Relaxed crystal structures

NbSi4N7 (F-43m), relaxed in r2SCAN:
{"group": "F-43m", "cell": {"a": 8.171}, "sites": [["Nb", "4d", 0.75, 0.75, 0.75], ["Si", "16e", 0.1299, 0.1299, 0.1299], ["N", "4a", 0, 0, 0], ["N", "24g", 0.0062, 0.25, 0.25]]}

ZrSi2N4 (I-4), relaxed in r2SCAN:
{"group": "I-4", "cell": {"a": 4.808, "c": 7.14}, "sites": [["Si", "2a", 0, 0, 0], ["Si", "2c", 0, 0.5, 0.25], ["Zr", "2b", 0, 0, 0.5], ["N", "8g", 0.1803, 0.2536, 0.1253]]}

TiSi2N4 (I-42d), relaxed in r2SCAN:
{"group": "I-42d", "cell": {"a": 6.741, "c": 6.442}, "sites": [["Ti", "4b", 0, 0, 0.5], ["Si", "8d", 0.1083, 0.25, 0.125], ["N", "16e", 0.2583, 0.4598, 0.1525]]}
